Relaxed structures from a DFT study of an O vacancy holding one H in amorphous In-Ga-Zn oxide (In:Ga:Zn = 1:2:1)

They can include metastable forms and reference structures, such as a clean host or a free molecule. Learned potentials proposed many of the starting structures, and made any amorphous part.

A periodic cell (Ga36HIn18O98Zn18, charge +1), relaxed in r2SCAN:
171
Lattice="12.8074 0 0 0 12.8074 0 0 0 12.8074" pbc="T T T"
O 2.609 11.65 0.008
Ga 12.558 8.357 0.13
O 10.12 0.154 0.184
O 4.147 8.476 0.212
Ga 1.575 5.531 0.347
O 8.508 2.619 0.354
Zn 5.968 9.446 0.4
O 11.479 9.877 0.463
Ga 8.379 12.256 0.546
O 5.592 11.368 0.595
O 2.637 1.838 0.746
O 6.967 6.649 0.726
O 8.562 10.398 0.722
O 0.373 12.582 0.736
In 4.717 6.38 0.796
Ga 11.228 5.478 0.876
O 11.348 7.322 1.214
O 5.607 1.657 1.27
Zn 11.77 1.138 1.378
O 1.112 9.172 1.382
O 0.13 5.077 1.508
Ga 1.996 0.352 1.611
In 4.112 3.097 1.598
O 2.718 6.298 1.649
O 9.706 4.993 1.821
Ga 9.178 3.201 1.953
O 5.279 4.765 2.048
Zn 8.228 6.257 2.028
In 12.499 10.777 1.998
O 7.824 0.027 2.179
O 6.557 9.06 2.216
In 5.679 12.512 2.341
Ga 8.279 9.575 2.367
O 10.699 2.354 2.551
O 3.481 12.612 2.631
In 2.401 8.034 2.722
O 11.259 12.373 2.791
O 0.739 1.22 2.87
Ga 10.95 7.819 2.937
O 9.084 7.92 2.915
O 7.932 3 3.265
Zn 9.409 12.59 3.32
Zn 0.428 5.6 3.359
O 3.331 9.76 3.388
O 3.249 2.795 3.507
O 11.55 9.448 3.473
O 4.564 7.172 3.582
O 0.978 11.49 3.603
Ga 5.579 5.545 3.661
O 8.972 10.626 3.758
Ga 1.446 2.582 3.878
O 7.415 5.824 3.861
In 5.28 9.149 3.888
Ga 2.787 11.442 3.915
O 6.064 11.176 4.037
O 0.163 3.848 4.104
O 11.68 6.614 4.13
Ga 12.508 12.766 4.135
Ga 11.345 2.966 4.162
H 5.949 1.151 4.309
O 1.656 6.813 4.398
Ga 7.474 1.721 4.52
Zn 8.281 4.295 4.725
Zn 8.208 7.347 4.787
O 8.893 0.653 4.992
O 10.195 4.153 5.03
Ga 10.7 10.075 4.992
O 11.828 1.424 5.087
O 4.706 4.838 5.102
Zn 3.411 6.282 5.083
O 6.966 8.733 5.209
Ga 7.736 10.496 5.165
In 3.892 1.786 5.262
O 3.633 12.408 5.345
O 1.792 1.926 5.562
Ga 10.868 5.755 5.595
O 11.624 11.591 5.571
O 7.212 3.066 5.846
O 1.498 9.382 5.94
Zn 5.203 11.44 5.885
O 9.588 6.981 6.072
In 0.449 7.533 6.124
O 4.59 9.542 6.09
O 9.257 9.853 6.158
O 11.668 8.972 6.363
In 10.496 0.616 6.541
O 6.998 11.529 6.479
O 1.181 12.04 6.619
O 12.305 5.699 6.715
Ga 0.135 10.507 6.726
O 3.897 7.122 6.805
Ga 0.925 1.045 6.927
In 5.684 4.364 6.937
O 6.843 6.131 6.93
O 4.592 2.565 6.989
Ga 2.987 8.862 6.967
In 5.983 8.058 7.058
Zn 2.984 12.006 7.24
Ga 9.79 8.452 7.258
Zn 7.687 2.376 7.589
O 9.639 2.273 7.652
O 12.179 1.128 7.82
O 1.834 4.698 7.983
O 1.683 7.584 7.955
Ga 7.819 11.98 7.999
O 9.618 12.198 8.01
O 2.35 1.326 8.074
Zn 3.062 3.201 8.127
O 7.989 8.062 8.234
O 3.037 10.223 8.245
Ga 0.068 4.945 8.348
Ga 3.027 6.178 8.267
O 4.698 12.23 8.254
Ga 7.972 6.04 8.431
O 7.268 4.038 8.547
O 4.437 4.913 8.575
O 0.104 10.219 8.644
O 9.777 5.647 8.655
O 7.396 0.842 8.8
Zn 10.123 3.753 8.77
O 5.219 8.741 8.863
O 10.361 8.716 8.985
Ga 4.974 10.574 9.068
Zn 9.382 1.036 9.205
O 7.019 10.99 9.393
O 12.025 3.568 9.455
Ga 1.743 10.458 9.54
In 3.599 0.748 9.599
Zn 12.424 1.477 9.647
O 12.469 6.222 9.55
Ga 11.556 9.888 9.929
In 8.169 9.285 10.001
O 3.091 6.612 10.114
O 3.423 2.832 10.164
O 2.17 12.098 10.18
In 10.589 6.854 10.275
In 1.127 7.422 10.292
Ga 7.57 3.947 10.392
O 7.677 5.819 10.359
Zn 6.611 12.782 10.387
O 9.139 2.995 10.458
O 10.674 0.86 10.57
In 4.445 4.633 10.715
In 4.447 8.208 10.821
O 4.519 10.421 10.847
O 9.899 10.605 10.794
O 2.053 9.223 10.863
O 12.008 8.44 11.049
O 12.433 11.379 11.033
O 0.784 1.327 11.141
O 4.895 0.426 11.168
Ga 12.019 4.008 11.327
O 6.617 8.71 11.43
O 6.225 3.31 11.459
O 9.085 7.862 11.453
Ga 10.819 12.067 11.522
O 5.311 6.327 11.555
O 0.946 4.429 11.704
Ga 1.085 12.37 11.721
In 2.12 2.755 11.799
Ga 7.26 6.966 11.765
Ga 9.839 2.007 11.945
O 10.949 5.417 11.855
O 7.595 0.445 11.982
Ga 4.34 11.754 12.119
O 1.019 7.11 12.379
Zn 9.837 9.333 12.481
O 11.395 2.759 12.577
Ga 6.764 2.006 12.711
O 3.39 4.418 12.705
Zn 2.496 9.591 12.793

A periodic cell (Ga36HIn18O98Zn18, charge +1), relaxed in HSE06:
171
Lattice="12.8074 0 0 0 12.8074 0 0 0 12.8074" pbc="T T T"
Ga 12.518 8.436 0.107
O 10.145 0.146 0.185
O 4.112 8.388 0.174
O 8.552 2.579 0.354
Ga 1.358 5.641 0.41
Zn 5.902 9.367 0.428
O 11.501 9.979 0.431
O 5.558 11.305 0.594
Ga 8.422 12.229 0.552
In 4.662 6.214 0.658
O 6.902 6.607 0.689
O 8.586 10.377 0.739
O 2.647 1.857 0.789
O 0.4 12.592 0.75
Ga 11.1 5.576 0.86
O 11.232 7.425 1.167
O 5.653 1.609 1.261
Zn 11.798 1.149 1.403
O 1.108 9.149 1.397
Ga 2.006 0.363 1.626
In 4.181 3.04 1.621
O 12.775 5.197 1.561
O 2.676 6.228 1.567
O 9.61 5.018 1.78
Ga 9.182 3.205 1.954
Zn 8.126 6.276 2.045
In 12.512 10.787 2.014
O 5.24 4.768 2.086
O 6.54 9.039 2.239
O 7.828 12.788 2.172
In 5.689 12.459 2.318
Ga 8.253 9.581 2.377
O 10.717 2.394 2.551
O 3.49 12.58 2.615
In 2.443 7.988 2.683
O 11.266 12.387 2.8
O 0.755 1.218 2.892
Ga 10.907 7.843 2.931
O 9.043 7.92 2.931
O 7.94 2.99 3.264
Zn 9.406 12.582 3.341
Zn 0.37 5.617 3.419
O 3.32 9.739 3.371
O 3.286 2.748 3.525
O 11.503 9.471 3.455
O 4.489 7.187 3.599
O 0.978 11.492 3.607
Ga 5.521 5.574 3.675
O 8.943 10.623 3.768
Ga 1.475 2.579 3.884
O 7.362 5.833 3.88
In 5.254 9.145 3.903
Ga 2.79 11.423 3.899
O 6.045 11.157 4.036
O 0.183 3.838 4.085
O 11.627 6.647 4.135
Ga 12.51 12.767 4.145
Ga 11.358 2.973 4.169
H 5.973 1.128 4.328
O 1.637 6.836 4.378
Ga 7.481 1.727 4.538
Zn 8.272 4.3 4.708
Zn 8.19 7.354 4.79
O 8.919 0.684 4.997
O 10.202 4.174 5.013
Ga 10.686 10.079 4.998
O 11.837 1.431 5.095
O 4.683 4.877 5.133
Zn 3.375 6.306 5.128
O 6.933 8.727 5.228
Ga 7.713 10.484 5.17
In 3.878 1.761 5.295
O 3.625 12.398 5.336
O 1.792 1.955 5.578
Ga 10.853 5.77 5.61
O 11.609 11.595 5.565
O 7.221 3.076 5.856
O 1.485 9.403 5.943
Zn 5.199 11.433 5.899
O 9.559 6.971 6.088
In 0.436 7.563 6.112
O 4.566 9.541 6.101
O 9.237 9.833 6.147
O 11.655 8.977 6.343
In 10.513 0.639 6.548
O 7.008 11.554 6.464
O 1.152 12.06 6.603
O 12.306 5.716 6.709
Ga 0.118 10.522 6.71
O 3.891 7.134 6.841
Ga 0.927 1.058 6.933
In 5.677 4.371 6.941
O 4.595 2.586 6.98
O 6.826 6.126 6.965
Ga 2.959 8.867 6.982
In 5.964 8.043 7.063
Zn 2.955 11.994 7.229
Ga 9.759 8.447 7.257
Zn 7.723 2.396 7.602
O 9.669 2.283 7.668
O 12.196 1.165 7.842
O 1.653 7.582 7.91
O 2.391 1.298 8.036
O 1.851 4.717 8.005
Ga 7.829 11.981 7.99
O 9.627 12.203 7.98
Zn 3.061 3.2 8.13
O 4.695 12.199 8.229
Ga 3.034 6.194 8.303
O 7.983 8.043 8.251
O 2.998 10.22 8.265
Ga 0.093 4.995 8.353
Ga 7.984 6.029 8.438
O 7.277 4.04 8.57
O 4.445 4.917 8.606
O 0.064 10.254 8.621
O 9.793 5.637 8.658
O 7.431 0.837 8.803
Zn 10.201 3.746 8.792
O 5.238 8.754 8.849
O 10.342 8.723 8.968
Ga 4.939 10.562 9.061
Zn 9.426 1.012 9.201
O 7.039 10.979 9.379
O 12.096 3.608 9.498
Ga 1.686 10.511 9.54
In 3.619 0.724 9.576
O 12.48 6.259 9.559
Zn 12.467 1.489 9.681
Ga 11.526 9.907 9.901
In 8.155 9.274 9.998
O 3.457 2.78 10.134
O 3.058 6.758 10.084
O 2.171 12.134 10.161
In 10.586 6.864 10.263
In 1.107 7.499 10.27
Ga 7.682 3.934 10.391
O 7.743 5.796 10.378
Zn 6.644 12.758 10.382
O 9.23 2.989 10.466
O 10.708 0.844 10.58
In 4.643 4.467 10.683
In 4.492 8.176 10.797
O 4.481 10.375 10.833
O 9.909 10.624 10.788
O 1.893 9.311 10.892
O 11.935 8.472 11.039
O 12.47 11.418 11.008
O 4.912 0.369 11.135
O 0.863 1.376 11.164
O 6.341 3.231 11.414
Ga 12.078 4.014 11.375
O 5.333 6.28 11.45
O 9.077 7.869 11.437
O 6.611 8.689 11.427
Ga 10.861 12.051 11.543
Ga 1.113 12.401 11.729
In 2.231 2.781 11.828
O 1.006 4.424 11.847
O 10.979 5.424 11.84
Ga 7.26 6.951 11.75
O 7.612 0.39 11.994
Ga 9.901 1.987 11.953
Ga 4.342 11.719 12.1
O 0.926 7.168 12.352
Zn 9.852 9.337 12.47
O 11.442 2.747 12.581
O 3.703 4.253 12.63
Ga 6.821 1.954 12.714
Zn 2.482 9.579 12.772
O 2.616 11.648 12.792

A periodic cell (Ga36HIn18O98Zn18, net moment 1 μB), relaxed in r2SCAN:
171
Lattice="12.8074 0 0 0 12.8074 0 0 0 12.8074" pbc="T T T"
O 10.105 0.141 0.164
Ga 12.518 8.323 0.158
O 4.136 8.489 0.209
O 8.508 2.609 0.361
Ga 1.58 5.512 0.353
Zn 5.938 9.46 0.435
O 11.433 9.829 0.507
O 5.579 11.382 0.493
Ga 8.367 12.237 0.504
O 2.633 1.817 0.733
O 6.986 6.649 0.749
O 8.502 10.377 0.741
O 0.353 12.546 0.734
In 4.735 6.424 0.848
Ga 11.223 5.427 0.897
O 11.329 7.271 1.249
O 5.576 1.705 1.257
Zn 11.758 1.119 1.37
O 1.079 9.143 1.388
O 0.138 5.043 1.523
Ga 1.981 0.331 1.58
In 4.045 3.137 1.592
O 2.727 6.315 1.647
O 9.694 4.95 1.848
Ga 9.144 3.159 1.985
In 12.488 10.749 1.999
O 7.828 0.051 2.123
O 5.28 4.768 2.072
Zn 8.223 6.22 2.064
In 5.663 12.537 2.211
O 6.484 9.019 2.26
Ga 8.205 9.56 2.399
O 3.483 12.589 2.543
O 10.661 2.302 2.571
In 2.345 8.005 2.746
O 11.254 12.335 2.79
O 0.73 1.195 2.854
O 9.048 7.904 2.936
Ga 10.915 7.801 2.956
O 7.895 2.945 3.3
O 3.325 9.72 3.279
Zn 9.39 12.558 3.287
O 3.009 3.155 3.415
Zn 0.394 5.544 3.383
O 11.539 9.421 3.498
O 0.995 11.465 3.58
Ga 5.558 5.504 3.709
O 4.57 7.117 3.706
O 8.95 10.609 3.768
Ga 2.822 11.41 3.845
Ga 1.345 2.557 3.911
O 7.391 5.788 3.904
O 6.121 11.199 3.882
In 5.219 9.187 3.991
O 11.643 6.585 4.148
Ga 12.524 12.741 4.104
Ga 11.264 2.91 4.199
O 0.058 3.822 4.159
O 1.626 6.764 4.412
H 5.346 1.401 4.571
Ga 7.523 1.612 4.561
Zn 8.205 4.236 4.771
Zn 8.183 7.335 4.8
O 9.068 0.668 4.984
Ga 10.712 10.062 5.024
O 11.89 1.393 5.076
O 10.126 4.116 5.066
O 4.687 4.681 5.15
Zn 3.382 6.218 5.111
In 3.953 2.452 5.211
O 6.969 8.747 5.223
Ga 7.718 10.491 5.192
O 3.697 12.199 5.24
Zn 5.579 12.482 5.265
O 1.893 1.935 5.572
Ga 10.823 5.719 5.604
O 11.716 11.547 5.591
O 7.14 2.998 5.871
O 1.464 9.347 5.918
O 9.56 6.965 6.09
In 0.395 7.509 6.124
O 4.518 9.378 6.07
O 9.248 9.886 6.186
O 11.627 8.937 6.385
O 6.924 11.636 6.388
In 10.561 0.575 6.554
O 12.262 5.672 6.726
Ga 0.191 10.527 6.737
O 3.877 6.978 6.842
O 1.359 11.99 6.752
Ga 1.057 0.987 6.939
O 6.825 6.118 6.947
Ga 2.95 8.753 6.941
In 5.932 8.038 7.041
Zn 3.268 11.613 6.967
In 5.667 4.373 7.117
O 4.467 2.651 7.197
Ga 9.8 8.456 7.262
Zn 7.74 2.381 7.588
O 9.682 2.258 7.663
O 12.227 1.001 7.765
O 1.65 7.582 7.937
Ga 7.766 12.003 7.939
O 1.813 4.776 8.031
O 9.577 12.168 7.983
O 8.004 8.057 8.223
Zn 2.979 3.289 8.3
O 3.073 10.091 8.261
O 4.661 12.219 8.254
O 1.968 1.609 8.409
Ga 0.041 4.968 8.37
Ga 7.988 6.075 8.435
Ga 3.016 6.203 8.355
O 7.303 4.033 8.566
O 0.098 10.199 8.638
O 4.463 5.004 8.738
O 9.778 5.636 8.68
O 7.406 0.854 8.789
Zn 10.138 3.735 8.795
O 5.305 8.717 8.889
O 10.349 8.721 9.004
Ga 4.99 10.551 9.037
Zn 9.416 0.982 9.181
O 6.999 10.996 9.341
In 3.538 0.741 9.457
Zn 12.637 1.49 9.53
O 12.048 3.561 9.456
Ga 1.756 10.468 9.499
O 12.449 6.253 9.561
Ga 11.552 9.881 9.942
In 8.148 9.294 9.984
O 2.132 12.111 10.146
O 3.487 2.822 10.243
O 3.053 6.717 10.165
Zn 6.565 0.014 10.349
In 10.572 6.849 10.304
In 1.088 7.468 10.321
Ga 7.601 3.977 10.411
O 7.655 5.846 10.36
O 9.164 3.039 10.486
O 10.684 0.891 10.556
In 4.5 4.598 10.818
In 4.472 8.209 10.831
O 4.473 10.391 10.801
O 9.862 10.612 10.803
O 1.935 9.289 10.897
O 12.396 11.354 11.036
O 4.827 0.415 11.074
O 11.96 8.432 11.082
O 0.717 1.312 11.205
Ga 12.019 3.973 11.341
O 6.258 3.334 11.482
O 9.067 7.863 11.46
O 6.618 8.73 11.455
Ga 10.798 12.095 11.474
O 5.311 6.336 11.607
O 0.946 4.4 11.709
Ga 1.061 12.341 11.704
In 2.111 2.713 11.786
Ga 7.264 6.986 11.787
Ga 9.847 2.006 11.941
O 10.952 5.391 11.871
O 7.559 0.447 11.96
Ga 4.293 11.751 12.034
O 0.978 7.08 12.396
Zn 9.798 9.349 12.486
O 11.383 2.759 12.624
Ga 6.772 2.014 12.722
O 3.365 4.425 12.73
Zn 2.47 9.58 12.801
O 2.584 11.636 12.78

A periodic cell (Ga36HIn18O98Zn18, net moment 1 μB), relaxed in HSE06:
171
Lattice="12.8074 0 0 0 12.8074 0 0 0 12.8074" pbc="T T T"
O 10.109 0.135 0.151
Ga 12.517 8.332 0.161
O 4.136 8.465 0.184
O 8.526 2.592 0.359
Ga 1.565 5.523 0.361
Zn 5.912 9.445 0.445
O 11.446 9.839 0.51
O 5.559 11.368 0.495
Ga 8.379 12.231 0.505
O 2.636 1.823 0.748
O 6.974 6.631 0.736
O 8.513 10.374 0.744
O 0.364 12.546 0.743
In 4.725 6.394 0.818
Ga 11.217 5.454 0.89
O 11.317 7.29 1.247
O 5.582 1.701 1.26
Zn 11.747 1.091 1.375
O 1.081 9.132 1.393
O 0.124 5.075 1.526
Ga 1.984 0.332 1.585
In 4.058 3.13 1.6
O 2.73 6.323 1.627
O 9.684 4.957 1.815
Ga 9.169 3.164 1.972
In 12.489 10.743 2.004
O 7.825 0.032 2.118
O 5.264 4.776 2.08
Zn 8.206 6.221 2.066
In 5.663 12.523 2.204
O 6.482 9.012 2.263
Ga 8.196 9.563 2.397
O 3.481 12.559 2.529
O 10.691 2.324 2.556
In 2.344 7.995 2.738
O 11.256 12.329 2.792
O 0.754 1.178 2.878
O 9.04 7.905 2.933
Ga 10.904 7.807 2.954
O 7.926 2.941 3.286
O 3.326 9.692 3.275
Zn 9.382 12.538 3.301
O 3.032 3.137 3.42
Zn 0.384 5.542 3.398
O 11.517 9.426 3.496
O 0.989 11.449 3.574
Ga 5.554 5.509 3.713
O 4.572 7.116 3.722
O 8.927 10.602 3.769
Ga 2.818 11.383 3.826
Ga 1.37 2.543 3.921
O 7.387 5.784 3.911
O 6.102 11.188 3.868
In 5.217 9.18 3.99
O 11.632 6.589 4.139
Ga 12.528 12.732 4.1
Ga 11.286 2.91 4.192
O 0.084 3.808 4.151
O 1.625 6.781 4.407
Ga 7.535 1.615 4.546
H 5.309 1.402 4.584
Zn 8.217 4.224 4.761
Zn 8.183 7.339 4.796
O 9.081 0.681 4.98
O 10.148 4.123 5.047
Ga 10.73 10.054 5.041
O 11.896 1.388 5.066
Zn 3.389 6.238 5.123
In 3.972 2.486 5.226
O 4.694 4.691 5.16
O 6.961 8.743 5.233
Ga 7.721 10.475 5.199
O 3.679 12.146 5.233
Zn 5.553 12.441 5.269
O 1.918 1.945 5.585
Ga 10.828 5.726 5.6
O 11.724 11.543 5.595
O 7.142 2.991 5.855
O 1.46 9.362 5.927
O 9.556 6.957 6.093
In 0.399 7.523 6.12
O 4.508 9.344 6.063
O 9.255 9.865 6.176
O 11.63 8.926 6.38
O 6.934 11.63 6.381
In 10.568 0.603 6.548
O 12.264 5.687 6.722
Ga 0.196 10.54 6.742
O 1.348 12.009 6.781
Ga 1.065 1.006 6.943
O 3.884 6.966 6.866
Ga 2.941 8.747 6.946
O 6.807 6.132 6.991
In 5.919 8.039 7.041
Zn 3.246 11.605 6.97
In 5.653 4.403 7.148
O 4.467 2.696 7.202
Ga 9.804 8.448 7.265
Zn 7.735 2.392 7.579
O 9.679 2.275 7.658
O 12.23 1.049 7.751
O 1.643 7.574 7.899
Ga 7.766 12.006 7.933
O 9.572 12.189 7.949
O 1.815 4.784 8.058
O 8.018 8.061 8.237
Zn 2.983 3.296 8.332
O 3.065 10.076 8.268
O 4.638 12.21 8.259
O 1.978 1.613 8.416
Ga 0.046 5.001 8.369
Ga 3.012 6.21 8.371
Ga 7.989 6.093 8.454
O 7.291 4.033 8.567
O 0.087 10.21 8.634
O 9.772 5.643 8.702
O 7.406 0.85 8.778
Zn 10.146 3.74 8.805
O 4.446 4.998 8.786
O 5.329 8.734 8.881
O 10.363 8.719 8.997
Ga 4.979 10.553 9.042
Zn 9.416 0.987 9.157
O 7.008 10.996 9.336
In 3.522 0.725 9.469
Zn 12.66 1.514 9.524
O 12.059 3.594 9.459
Ga 1.742 10.473 9.495
O 12.458 6.284 9.56
Ga 11.553 9.88 9.943
In 8.139 9.292 9.982
O 3.044 6.809 10.139
O 2.121 12.111 10.141
Zn 6.574 0.015 10.347
O 3.486 2.795 10.272
In 10.578 6.863 10.301
In 1.082 7.489 10.336
Ga 7.609 3.975 10.404
O 7.646 5.838 10.365
O 10.663 0.893 10.548
O 9.169 3.049 10.484
In 4.537 4.539 10.843
In 4.512 8.194 10.819
O 4.452 10.366 10.798
O 9.858 10.612 10.791
O 1.843 9.327 10.914
O 12.384 11.368 11.028
O 4.825 0.38 11.055
O 11.935 8.437 11.094
O 0.734 1.31 11.203
Ga 12.032 3.992 11.341
O 9.062 7.869 11.444
O 6.619 8.716 11.449
O 6.283 3.313 11.481
Ga 10.787 12.1 11.454
O 5.301 6.311 11.593
O 0.959 4.392 11.736
Ga 1.056 12.335 11.705
In 2.113 2.708 11.808
Ga 7.27 6.982 11.787
Ga 9.86 2.016 11.927
O 10.971 5.411 11.864
O 7.55 0.433 11.973
Ga 4.287 11.733 12.028
O 0.964 7.083 12.395
Zn 9.81 9.358 12.475
O 11.39 2.767 12.595
Ga 6.79 2.001 12.736
O 3.393 4.408 12.735
Zn 2.469 9.57 12.787
O 2.58 11.633 12.764

A periodic cell (Ga36HIn18O98Zn18, charge -1), relaxed in r2SCAN:
171
Lattice="12.8074 0 0 0 12.8074 0 0 0 12.8074" pbc="T T T"
O 10.101 0.128 0.17
Ga 12.526 8.299 0.173
O 4.146 8.488 0.209
O 8.481 2.603 0.36
Ga 1.585 5.494 0.377
Zn 5.945 9.466 0.458
O 11.435 9.799 0.533
Ga 8.356 12.234 0.51
O 5.59 11.395 0.56
O 6.993 6.588 0.737
O 0.353 12.538 0.74
O 2.619 1.839 0.801
In 4.722 6.392 0.826
O 8.502 10.375 0.75
Ga 11.216 5.387 0.924
O 5.538 1.708 1.21
O 11.336 7.239 1.261
Zn 11.744 1.122 1.384
O 1.091 9.141 1.386
O 0.139 5.018 1.54
Ga 1.953 0.341 1.615
O 2.724 6.346 1.637
In 4.011 3.129 1.753
O 9.676 4.911 1.864
Ga 9.064 3.123 2.016
In 12.499 10.742 2.011
O 7.845 0.056 2.126
O 5.269 4.78 2.088
Zn 8.236 6.229 2.066
O 6.509 8.956 2.254
In 5.684 12.602 2.275
Ga 8.205 9.573 2.42
O 3.479 12.602 2.529
O 10.588 2.255 2.584
O 0.681 1.233 2.842
In 2.367 8.019 2.765
O 11.251 12.315 2.806
O 9.066 7.907 2.945
Ga 10.932 7.79 2.966
O 7.836 2.882 3.34
O 3.325 9.748 3.305
Zn 9.381 12.608 3.337
O 2.707 3.544 3.393
Zn 0.421 5.504 3.402
O 11.575 9.405 3.512
H 4.824 2.101 3.634
O 1.036 11.511 3.568
Ga 5.558 5.557 3.699
O 4.54 7.151 3.7
O 8.976 10.614 3.785
Ga 1.22 2.629 3.911
O 7.393 5.798 3.895
O 6.187 11.12 3.876
Ga 2.873 11.458 3.872
In 5.228 9.193 3.99
Ga 12.53 12.747 4.099
Ga 11.142 2.864 4.23
O 12.702 3.84 4.213
O 11.646 6.573 4.163
O 1.614 6.768 4.417
Ga 7.369 1.542 4.635
Zn 8.152 4.208 4.754
Zn 8.209 7.313 4.817
O 9.083 0.754 5.009
Ga 10.729 10.053 5.03
O 11.888 1.382 5.081
In 3.91 2.582 5.053
O 10.056 4.103 5.105
O 4.697 4.748 5.141
Zn 3.362 6.216 5.105
O 6.97 8.698 5.23
Ga 7.714 10.449 5.196
O 3.853 12.263 5.204
Zn 5.769 12.593 5.178
O 1.891 1.916 5.497
Ga 10.825 5.683 5.601
O 11.753 11.529 5.599
O 7.11 3.044 5.914
O 1.469 9.321 5.92
O 9.571 6.936 6.114
In 0.385 7.495 6.13
O 4.51 9.387 6.079
O 9.262 9.852 6.18
O 11.635 8.922 6.393
O 6.885 11.494 6.449
In 10.572 0.562 6.56
O 12.254 5.659 6.744
Ga 0.239 10.538 6.731
O 1.469 11.961 6.696
O 3.871 6.982 6.848
Ga 1.113 0.95 6.892
Zn 3.421 11.59 6.905
O 4.412 2.668 7.04
O 6.813 6.125 6.978
In 5.935 8.047 7.049
Ga 2.95 8.745 6.951
In 5.683 4.349 7.092
Ga 9.826 8.44 7.269
Zn 7.787 2.385 7.578
O 12.283 0.928 7.745
O 9.724 2.244 7.694
Ga 7.769 11.979 7.932
O 1.814 4.756 8.023
O 1.646 7.57 7.955
O 9.583 12.147 7.979
O 8.027 8.055 8.239
Zn 3.004 3.268 8.257
Ga 3.019 6.18 8.347
O 3.104 10.095 8.255
O 4.686 12.223 8.306
O 1.978 1.598 8.386
Ga 0.046 4.952 8.377
Ga 7.999 6.072 8.439
O 7.318 4.027 8.569
O 0.118 10.213 8.634
O 4.453 4.949 8.716
O 9.789 5.623 8.707
O 7.426 0.844 8.772
Zn 10.154 3.725 8.829
O 5.327 8.719 8.91
O 10.381 8.704 9.012
Ga 5.023 10.555 9.071
Zn 9.43 0.95 9.187
O 7.021 10.998 9.375
In 3.52 0.72 9.482
Zn 12.735 1.486 9.489
O 12.073 3.534 9.467
Ga 1.784 10.453 9.488
O 12.46 6.226 9.583
Ga 11.573 9.873 9.945
In 8.16 9.286 9.997
O 2.111 12.102 10.137
O 3.479 2.809 10.234
O 3.07 6.686 10.159
Zn 6.563 0.028 10.335
In 10.588 6.835 10.325
In 1.105 7.447 10.327
Ga 7.609 3.979 10.41
O 7.663 5.847 10.364
O 9.174 3.046 10.508
O 10.683 0.886 10.569
In 4.49 4.591 10.813
In 4.472 8.211 10.839
O 4.497 10.401 10.834
O 9.877 10.598 10.809
O 1.982 9.263 10.88
O 4.831 0.418 11.095
O 11.987 8.426 11.088
O 12.401 11.341 11.055
O 0.757 1.313 11.204
Ga 12.037 3.939 11.36
O 6.252 3.329 11.451
O 9.083 7.856 11.474
O 6.632 8.727 11.474
Ga 10.8 12.09 11.479
O 5.313 6.335 11.591
O 0.959 4.373 11.733
Ga 1.068 12.335 11.712
In 2.157 2.708 11.831
Ga 7.269 6.981 11.793
O 10.968 5.362 11.888
O 7.559 0.443 11.954
Ga 9.837 1.995 11.956
Ga 4.325 11.759 12.082
O 0.978 7.057 12.399
Zn 9.8 9.348 12.502
O 11.384 2.731 12.643
Ga 6.743 2.011 12.699
O 3.383 4.426 12.755
Zn 2.481 9.582 12.801
O 2.592 11.628 12.769
